Relaxed structures from a DFT study of W on Cu's site at the 1/2⟨110⟩ 60° dislocation in Cu (Fm-3m)

They can include metastable forms and reference structures, such as a clean host or a free molecule. Learned potentials proposed many of the starting structures, and made any amorphous part.

The defect in the dipole's cell (Cu629W), relaxed in PBEsol with the first 423 atoms held:
630
Lattice="38.3183 0 -0.6299 1.134 24.7042 0.6525 0 0 7.559" pbc="T T T"
Cu 37.302 9.267 -0.253
Cu 19.851 2.97 -0.183
Cu 34.447 11.239 -0.177
Cu 31.819 0.883 -0.057
Cu 24.316 2.868 -0.147
Cu 28.772 2.868 -0.083
Cu 25.798 4.902 -0.086
Cu 21.376 4.965 -0.121
Cu 16.905 5.121 -0.135
Cu 22.924 6.986 -0.073
Cu 27.272 6.958 -0.053
Cu 31.613 7.018 -0.056
Cu 18.603 7.118 -0.092
Cu 35.933 7.139 -0.117
Cu 33.022 9.123 -0.106
Cu 36.321 1.027 0.007
Cu 33.232 2.956 -0.027
Cu 37.722 3.107 0.033
Cu 30.205 4.933 -0.049
Cu 34.618 5.036 -0.019
Cu 1.882 7.311 0.271
Cu 34.638 21.572 0.59
Cu 36.044 23.65 0.636
Cu 2.519 1.179 0.718
Cu 0.779 5.183 0.729
Cu 37.773 19.651 0.664
Cu 39.147 21.733 0.676
Cu 3.948 3.23 0.837
Cu 36.519 17.538 0.844
Cu 7.054 1.239 0.867
Cu 38.01 13.446 0.908
Cu 16.083 1.089 0.986
Cu 11.574 1.232 0.953
Cu 8.514 3.272 1.002
Cu 5.376 5.264 1.049
Cu 36.582 11.314 0.997
Cu 35.155 15.408 1.004
Cu 22.087 2.905 1.091
Cu 26.544 2.857 1.143
Cu 17.604 3.058 1.067
Cu 13.071 3.241 1.051
Cu 19.151 5.034 1.129
Cu 14.624 5.216 1.125
Cu 9.965 5.306 1.124
Cu 38.073 7.225 1.056
Cu 35.164 9.186 1.094
Cu 33.741 13.292 1.095
Cu 29.57 0.842 1.157
Cu 34.068 0.947 1.237
Cu 31.001 2.902 1.207
Cu 23.59 4.921 1.154
Cu 28.002 4.907 1.194
Cu 32.408 4.977 1.225
Cu 20.756 7.04 1.176
Cu 25.098 6.959 1.198
Cu 29.444 6.98 1.209
Cu 33.777 7.071 1.185
Cu 16.478 7.215 1.163
Cu 8.213 7.37 1.197
Cu 12.332 7.409 1.169
Cu 30.876 9.075 1.191
Cu 13.807 9.441 1.219
Cu 9.595 9.493 1.25
Cu 32.311 11.181 1.15
Cu 35.471 3.026 1.258
Cu 36.843 5.107 1.274
Cu 5.38 9.435 1.33
Cu 6.79 11.538 1.327
Cu 15.279 11.455 1.26
Cu 11.032 11.574 1.276
Cu 8.23 13.638 1.325
Cu 12.496 13.624 1.302
Cu 9.696 15.72 1.333
Cu 13.987 15.659 1.337
Cu 6.839 17.767 1.347
Cu 3.883 19.775 1.335
Cu 2.234 23.81 1.326
Cu 4.005 7.338 1.35
Cu 2.533 11.462 1.442
Cu 3.964 13.57 1.393
Cu 1.111 15.571 1.445
Cu 5.401 15.675 1.358
Cu 2.503 17.683 1.365
Cu 11.186 17.778 1.36
Cu 8.288 19.837 1.367
Cu 12.703 19.811 1.406
Cu 5.296 21.849 1.355
Cu 9.753 21.882 1.421
Cu 6.732 23.905 1.412
Cu 1.119 9.351 1.524
Cu 14.21 21.822 1.469
Cu 15.713 23.815 1.548
Cu 11.227 23.913 1.505
Cu 0.26 1.11 1.93
Cu 35.528 19.575 1.856
Cu 36.899 21.653 1.904
Cu 33.785 23.576 1.852
Cu 38.3 23.733 1.927
Cu 1.669 3.186 1.986
Cu 38.663 17.619 2.031
Cu 4.785 1.219 2.052
Cu 9.318 1.248 2.18
Cu 13.827 1.177 2.232
Cu 6.231 3.251 2.2
Cu 3.078 5.236 2.17
Cu 38.716 11.397 2.162
Cu 37.29 15.494 2.156
Cu 34.39 17.446 2.242
Cu 19.851 2.97 2.336
Cu 15.343 3.156 2.32
Cu 10.794 3.279 2.294
Cu 37.302 9.267 2.267
Cu 34.447 11.239 2.343
Cu 35.876 13.363 2.262
Cu 24.316 2.868 2.373
Cu 28.772 2.868 2.437
Cu 25.798 4.902 2.434
Cu 21.376 4.965 2.399
Cu 16.905 5.121 2.384
Cu 7.662 5.286 2.365
Cu 12.299 5.29 2.387
Cu 22.924 6.986 2.447
Cu 18.603 7.118 2.427
Cu 35.933 7.139 2.403
Cu 14.389 7.326 2.424
Cu 10.282 7.41 2.438
Cu 33.022 9.123 2.414
Cu 31.819 0.883 2.463
Cu 36.321 1.027 2.526
Cu 33.232 2.956 2.492
Cu 30.205 4.933 2.47
Cu 34.618 5.036 2.501
Cu 27.272 6.958 2.466
Cu 31.613 7.018 2.463
Cu 6.117 7.343 2.503
Cu 15.915 9.339 2.473
Cu 7.49 9.461 2.54
Cu 11.7 9.499 2.49
Cu 13.156 11.537 2.525
Cu 37.722 3.107 2.552
Cu 4.665 11.505 2.634
Cu 8.911 11.566 2.556
Cu 6.098 13.609 2.611
Cu 10.362 13.648 2.569
Cu 7.548 15.706 2.6
Cu 11.843 15.705 2.593
Cu 4.669 17.732 2.61
Cu 13.359 17.744 2.632
Cu 9.011 17.784 2.611
Cu 1.675 19.72 2.579
Cu 6.086 19.815 2.609
Cu 10.493 19.836 2.647
Cu 3.066 21.799 2.589
Cu 7.524 21.876 2.647
Cu 4.482 23.87 2.623
Cu 3.256 9.406 2.669
Cu 1.828 13.517 2.715
Cu 3.254 15.63 2.651
Cu 11.98 21.866 2.709
Cu 8.982 23.918 2.724
Cu 1.882 7.311 2.79
Cu 13.468 23.881 2.791
Cu 34.638 21.572 3.11
Cu 2.519 1.179 3.238
Cu 0.779 5.183 3.249
Cu 37.773 19.651 3.183
Cu 39.147 21.733 3.195
Cu 36.044 23.65 3.156
Cu 7.054 1.239 3.387
Cu 3.948 3.23 3.357
Cu 38.01 13.446 3.427
Cu 36.519 17.538 3.364
Cu 16.083 1.089 3.505
Cu 11.574 1.232 3.472
Cu 8.514 3.272 3.521
Cu 36.582 11.314 3.517
Cu 35.155 15.408 3.524
Cu 22.087 2.905 3.61
Cu 17.604 3.058 3.587
Cu 13.071 3.241 3.571
Cu 19.151 5.034 3.649
Cu 14.624 5.216 3.644
Cu 5.376 5.264 3.569
Cu 9.965 5.306 3.644
Cu 38.073 7.225 3.576
Cu 35.164 9.186 3.614
Cu 33.741 13.292 3.615
Cu 29.57 0.842 3.676
Cu 26.544 2.857 3.662
Cu 31.001 2.902 3.727
Cu 23.59 4.921 3.674
Cu 28.002 4.907 3.713
Cu 32.408 4.977 3.744
Cu 20.756 7.04 3.696
Cu 25.098 6.959 3.718
Cu 29.444 6.98 3.729
Cu 33.777 7.071 3.705
Cu 16.478 7.215 3.683
Cu 8.213 7.37 3.717
Cu 12.332 7.409 3.689
Cu 30.876 9.075 3.711
Cu 13.807 9.441 3.739
Cu 32.311 11.181 3.669
Cu 34.068 0.947 3.757
Cu 35.471 3.026 3.777
Cu 36.843 5.107 3.793
Cu 5.38 9.435 3.849
Cu 9.595 9.493 3.769
Cu 6.79 11.538 3.847
Cu 15.279 11.455 3.779
Cu 11.032 11.574 3.796
Cu 8.23 13.638 3.844
Cu 12.496 13.624 3.822
Cu 2.234 23.81 3.846
Cu 4.005 7.338 3.87
Cu 3.964 13.57 3.913
Cu 5.401 15.675 3.878
Cu 9.696 15.72 3.853
Cu 13.987 15.659 3.857
Cu 2.503 17.683 3.885
Cu 6.839 17.767 3.866
Cu 11.186 17.778 3.88
Cu 3.883 19.775 3.854
Cu 8.288 19.837 3.887
Cu 12.703 19.811 3.925
Cu 5.296 21.849 3.875
Cu 9.753 21.882 3.941
Cu 6.732 23.905 3.932
Cu 1.119 9.351 4.043
Cu 2.533 11.462 3.961
Cu 1.111 15.571 3.965
Cu 14.21 21.822 3.989
Cu 11.227 23.913 4.024
Cu 15.713 23.815 4.068
Cu 0.26 1.11 4.449
Cu 35.528 19.575 4.376
Cu 36.899 21.653 4.424
Cu 33.785 23.576 4.372
Cu 38.3 23.733 4.447
Cu 1.669 3.186 4.505
Cu 38.663 17.619 4.55
Cu 4.785 1.219 4.571
Cu 9.318 1.248 4.7
Cu 6.231 3.251 4.719
Cu 3.078 5.236 4.69
Cu 38.716 11.397 4.681
Cu 37.29 15.494 4.676
Cu 13.827 1.177 4.751
Cu 15.343 3.156 4.84
Cu 10.794 3.279 4.814
Cu 37.302 9.267 4.786
Cu 35.876 13.363 4.781
Cu 34.39 17.446 4.762
Cu 24.316 2.868 4.892
Cu 19.851 2.97 4.856
Cu 21.376 4.965 4.919
Cu 16.905 5.121 4.904
Cu 7.662 5.286 4.885
Cu 12.299 5.29 4.907
Cu 18.603 7.118 4.947
Cu 35.933 7.139 4.922
Cu 14.389 7.326 4.943
Cu 33.022 9.123 4.934
Cu 34.447 11.239 4.862
Cu 31.819 0.883 4.982
Cu 36.321 1.027 5.046
Cu 28.772 2.868 4.956
Cu 33.232 2.956 5.012
Cu 25.798 4.902 4.953
Cu 30.205 4.933 4.99
Cu 34.618 5.036 5.02
Cu 22.924 6.986 4.966
Cu 27.272 6.958 4.986
Cu 31.613 7.018 4.983
Cu 6.117 7.343 5.022
Cu 10.282 7.41 4.958
Cu 15.915 9.339 4.992
Cu 11.7 9.499 5.01
Cu 13.156 11.537 5.045
Cu 37.722 3.107 5.072
Cu 7.49 9.461 5.06
Cu 8.911 11.566 5.076
Cu 6.098 13.609 5.131
Cu 10.362 13.648 5.089
Cu 7.548 15.706 5.12
Cu 11.843 15.705 5.113
Cu 4.669 17.732 5.129
Cu 9.011 17.784 5.13
Cu 1.675 19.72 5.099
Cu 6.086 19.815 5.129
Cu 3.066 21.799 5.109
Cu 4.482 23.87 5.142
Cu 3.256 9.406 5.188
Cu 4.665 11.505 5.153
Cu 1.828 13.517 5.234
Cu 3.254 15.63 5.17
Cu 13.359 17.744 5.151
Cu 10.493 19.836 5.167
Cu 7.524 21.876 5.167
Cu 11.98 21.866 5.229
Cu 8.982 23.918 5.244
Cu 1.882 7.311 5.31
Cu 13.468 23.881 5.311
Cu 34.638 21.571 5.63
Cu 37.773 19.651 5.703
Cu 39.147 21.733 5.715
Cu 36.044 23.65 5.675
Cu 2.519 1.179 5.758
Cu 0.779 5.183 5.768
Cu 7.054 1.239 5.907
Cu 3.948 3.23 5.877
Cu 38.01 13.446 5.947
Cu 36.519 17.538 5.883
Cu 16.083 1.089 6.025
Cu 11.574 1.232 5.992
Cu 8.514 3.272 6.041
Cu 36.582 11.314 6.036
Cu 35.155 15.408 6.043
Cu 22.087 2.905 6.13
Cu 17.604 3.058 6.107
Cu 13.071 3.241 6.09
Cu 5.376 5.264 6.088
Cu 38.073 7.225 6.096
Cu 35.164 9.186 6.133
Cu 33.741 13.292 6.134
Cu 29.57 0.842 6.196
Cu 26.544 2.857 6.182
Cu 31.001 2.902 6.247
Cu 23.59 4.921 6.194
Cu 28.002 4.907 6.233
Cu 19.151 5.034 6.168
Cu 14.624 5.216 6.164
Cu 9.965 5.306 6.164
Cu 20.756 7.04 6.215
Cu 25.098 6.959 6.237
Cu 29.444 6.98 6.249
Cu 33.777 7.071 6.224
Cu 16.478 7.215 6.202
Cu 8.213 7.37 6.236
Cu 12.332 7.409 6.209
Cu 30.876 9.075 6.231
Cu 32.311 11.181 6.189
Cu 34.068 0.947 6.277
Cu 35.471 3.026 6.297
Cu 32.408 4.977 6.264
Cu 36.843 5.107 6.313
Cu 13.807 9.441 6.258
Cu 9.595 9.493 6.289
Cu 15.279 11.455 6.299
Cu 11.032 11.574 6.316
Cu 12.496 13.624 6.342
Cu 4.005 7.338 6.389
Cu 5.38 9.435 6.369
Cu 6.79 11.538 6.367
Cu 3.964 13.57 6.433
Cu 8.23 13.638 6.364
Cu 5.401 15.675 6.397
Cu 9.696 15.72 6.373
Cu 13.987 15.659 6.377
Cu 2.503 17.683 6.404
Cu 6.839 17.767 6.386
Cu 11.186 17.778 6.4
Cu 3.883 19.775 6.374
Cu 8.288 19.837 6.406
Cu 12.703 19.811 6.445
Cu 5.296 21.849 6.395
Cu 2.234 23.81 6.365
Cu 2.533 11.462 6.481
Cu 1.111 15.571 6.484
Cu 14.21 21.822 6.509
Cu 9.753 21.882 6.461
Cu 6.732 23.905 6.452
Cu 11.227 23.913 6.544
Cu 1.119 9.351 6.563
Cu 15.713 23.815 6.588
Cu 35.528 19.575 6.895
Cu 36.899 21.653 6.944
Cu 33.785 23.576 6.892
Cu 0.26 1.11 6.969
Cu 1.669 3.186 7.025
Cu 38.3 23.733 6.966
Cu 4.785 1.219 7.091
Cu 38.663 17.619 7.07
Cu 9.318 1.248 7.22
Cu 6.231 3.251 7.239
Cu 3.078 5.236 7.209
Cu 38.716 11.397 7.201
Cu 37.29 15.494 7.196
Cu 13.827 1.177 7.271
Cu 10.794 3.279 7.334
Cu 35.876 13.363 7.301
Cu 34.39 17.446 7.281
Cu 15.343 3.156 7.359
Cu 7.662 5.286 7.405
Cu 12.299 5.29 7.426
Cu 6.117 7.343 7.542
Cu 14.389 7.326 7.463
Cu 10.282 7.41 7.478
Cu 15.915 9.339 7.512
Cu 11.7 9.499 7.53
Cu 7.49 9.461 7.58
Cu 13.156 11.537 7.565
Cu 8.911 11.566 7.595
Cu 10.362 13.648 7.61
Cu 7.548 15.706 7.64
Cu 11.843 15.705 7.633
Cu 4.669 17.732 7.649
Cu 1.675 19.72 7.619
Cu 6.086 19.815 7.648
Cu 3.066 21.799 7.628
Cu 3.256 9.406 7.708
Cu 4.665 11.505 7.673
Cu 6.098 13.609 7.651
Cu 3.254 15.63 7.69
Cu 13.359 17.744 7.671
Cu 9.011 17.784 7.651
Cu 10.493 19.836 7.686
Cu 7.524 21.876 7.688
Cu 11.98 21.866 7.75
Cu 4.482 23.87 7.662
Cu 1.828 13.517 7.754
Cu 8.982 23.918 7.763
Cu 13.468 23.881 7.83
Cu 18.335 0.993 -0.263
Cu 27.323 0.824 -0.157
Cu 22.831 0.857 -0.23
Cu 30.177 11.137 -0.064
Cu 31.609 13.242 -0.092
Cu 24.433 9.026 -0.036
Cu 28.731 9.036 -0.047
Cu 20.152 9.135 -0.045
Cu 25.912 11.086 -0.016
Cu 21.646 11.157 -0.004
Cu 23.116 13.18 0.031
Cu 27.363 13.17 -0.007
Cu 28.786 15.279 0.005
Cu 30.167 17.398 0.032
Cu 24.576 15.212 0.076
Cu 26.05 17.304 0.153
Cu 21.808 17.38 0.156
Cu 24.011 19.526 0.205
Cu 28.644 19.454 0.193
Cu 25.527 21.484 0.271
Cu 22.47 23.56 0.324
Cu 33.237 19.517 0.429
Cu 30.076 21.492 0.373
Cu 26.995 23.498 0.385
Cu 31.522 23.529 0.523
Cu 20.582 0.917 1.005
Cu 25.077 0.827 1.059
Cu 26.582 9.016 1.22
Cu 22.288 9.066 1.22
Cu 18.028 9.23 1.212
Cu 28.045 11.102 1.226
Cu 29.485 13.203 1.219
Cu 30.899 15.307 1.21
Cu 32.277 17.403 1.163
Cu 23.778 11.104 1.254
Cu 19.52 11.246 1.256
Cu 25.245 13.144 1.285
Cu 20.996 13.264 1.295
Cu 16.751 13.467 1.299
Cu 26.689 15.228 1.308
Cu 22.464 15.288 1.337
Cu 18.236 15.479 1.343
Cu 23.929 17.357 1.398
Cu 28.103 17.368 1.365
Cu 19.749 17.495 1.409
Cu 15.513 17.684 1.379
Cu 26.354 19.441 1.432
Cu 21.69 19.515 1.433
Cu 17.15 19.687 1.429
Cu 30.936 19.484 1.523
Cu 23.224 21.527 1.518
Cu 18.698 21.659 1.489
Cu 27.796 21.472 1.562
Cu 24.732 23.516 1.609
Cu 20.215 23.633 1.572
Cu 32.362 21.518 1.746
Cu 29.253 23.505 1.703
Cu 22.832 0.854 2.29
Cu 18.335 0.995 2.256
Cu 27.323 0.826 2.363
Cu 31.611 13.241 2.428
Cu 33.024 15.343 2.382
Cu 24.433 9.027 2.483
Cu 28.73 9.037 2.472
Cu 20.152 9.136 2.474
Cu 25.916 11.073 2.506
Cu 30.178 11.135 2.456
Cu 21.647 11.162 2.515
Cu 17.398 11.348 2.516
Cu 23.12 13.198 2.549
Cu 27.366 13.165 2.515
Cu 28.791 15.275 2.525
Cu 18.872 13.359 2.557
Cu 14.626 13.561 2.56
Cu 24.576 15.246 2.581
Cu 20.35 15.372 2.599
Cu 16.118 15.581 2.601
Cu 26.002 17.33 2.631
Cu 30.193 17.398 2.552
Cu 21.853 17.393 2.65
Cu 17.636 17.599 2.651
Cu 24.023 19.478 2.688
Cu 28.649 19.46 2.713
Cu 19.407 19.598 2.691
Cu 14.917 19.761 2.68
Cu 16.448 21.751 2.742
Cu 25.515 21.473 2.789
Cu 20.96 21.569 2.757
Cu 22.462 23.58 2.841
Cu 17.962 23.725 2.821
Cu 33.24 19.517 2.949
Cu 30.08 21.495 2.892
Cu 26.991 23.499 2.906
Cu 31.523 23.529 3.042
Cu 20.583 0.915 3.531
Cu 25.077 0.827 3.58
Cu 26.583 9.015 3.744
Cu 22.288 9.067 3.739
Cu 18.028 9.23 3.731
Cu 28.045 11.102 3.747
Cu 29.486 13.203 3.74
Cu 30.898 15.309 3.73
Cu 32.28 17.405 3.693
Cu 23.778 11.106 3.771
Cu 19.521 11.246 3.775
Cu 25.244 13.155 3.79
Cu 20.996 13.265 3.813
Cu 16.751 13.466 3.819
Cu 26.688 15.234 3.815
Cu 28.1 17.366 3.847
Cu 22.462 15.286 3.851
Cu 18.235 15.478 3.862
Cu 23.928 17.353 3.891
Cu 19.749 17.491 3.898
Cu 15.513 17.684 3.907
Cu 26.356 19.443 3.949
Cu 21.694 19.514 3.946
Cu 17.149 19.687 3.947
Cu 30.934 19.483 4.042
Cu 23.221 21.54 4.008
Cu 18.699 21.658 4.011
Cu 27.799 21.473 4.081
Cu 24.732 23.515 4.131
Cu 20.215 23.632 4.092
Cu 29.255 23.506 4.223
Cu 32.36 21.517 4.266
Cu 22.831 0.856 4.809
Cu 18.336 0.993 4.776
Cu 27.323 0.824 4.883
Cu 31.609 13.243 4.948
Cu 33.021 15.343 4.902
Cu 24.433 9.026 5.002
Cu 28.731 9.037 4.992
Cu 20.152 9.135 4.994
Cu 25.911 11.088 5.023
Cu 30.177 11.137 4.976
Cu 21.645 11.159 5.034
Cu 17.398 11.347 5.036
Cu 27.363 13.171 5.036
Cu 28.786 15.28 5.046
Cu 23.116 13.183 5.067
Cu 18.87 13.355 5.077
Cu 14.626 13.56 5.08
Cu 24.574 15.226 5.092
Cu 20.34 15.36 5.118
Cu 16.115 15.58 5.121
Cu 26.047 17.312 5.108
Cu 21.807 17.378 5.145
Cu 30.166 17.4 5.074
Cu 17.659 17.599 5.169
Cu 24.016 19.538 5.164
Cu 28.64 19.456 5.234
Cu 19.409 19.593 5.211
Cu 14.92 19.762 5.2
Cu 25.531 21.485 5.307
Cu 20.961 21.563 5.281
Cu 16.449 21.75 5.262
Cu 17.963 23.724 5.341
Cu 30.075 21.491 5.412
Cu 26.997 23.498 5.427
Cu 22.468 23.562 5.363
Cu 33.238 19.515 5.468
Cu 31.521 23.528 5.562
Cu 20.585 0.91 6.048
Cu 25.076 0.827 6.1
Cu 30.897 15.308 6.25
Cu 32.271 17.403 6.207
Cu 26.582 9.021 6.261
Cu 22.288 9.066 6.258
Cu 18.025 9.225 6.251
Cu 23.777 11.1 6.292
Cu 28.046 11.1 6.266
Cu 19.515 11.236 6.295
Cu 20.987 13.247 6.333
Cu 25.241 13.154 6.315
Cu 29.483 13.206 6.259
Cu 16.751 13.467 6.339
Cu 26.678 15.242 6.34
Cu 22.452 15.266 6.373
Cu 18.233 15.479 6.382
W 23.943 17.387 6.423
Cu 28.078 17.373 6.387
Cu 19.76 17.491 6.433
Cu 15.521 17.685 6.422
Cu 26.291 19.408 6.472
Cu 21.734 19.493 6.468
Cu 17.151 19.686 6.467
Cu 23.235 21.523 6.542
Cu 18.702 21.655 6.529
Cu 30.932 19.482 6.562
Cu 27.785 21.456 6.601
Cu 24.733 23.518 6.65
Cu 20.215 23.633 6.611
Cu 29.253 23.501 6.742
Cu 32.359 21.517 6.785
Cu 33.021 15.343 7.421
Cu 17.398 11.349 7.556
Cu 18.871 13.359 7.597
Cu 14.626 13.56 7.599
Cu 20.342 15.362 7.641
Cu 16.115 15.581 7.641
Cu 17.659 17.599 7.69
Cu 19.409 19.594 7.729
Cu 14.921 19.762 7.72
Cu 20.961 21.566 7.792
Cu 16.449 21.75 7.781
Cu 17.963 23.724 7.86
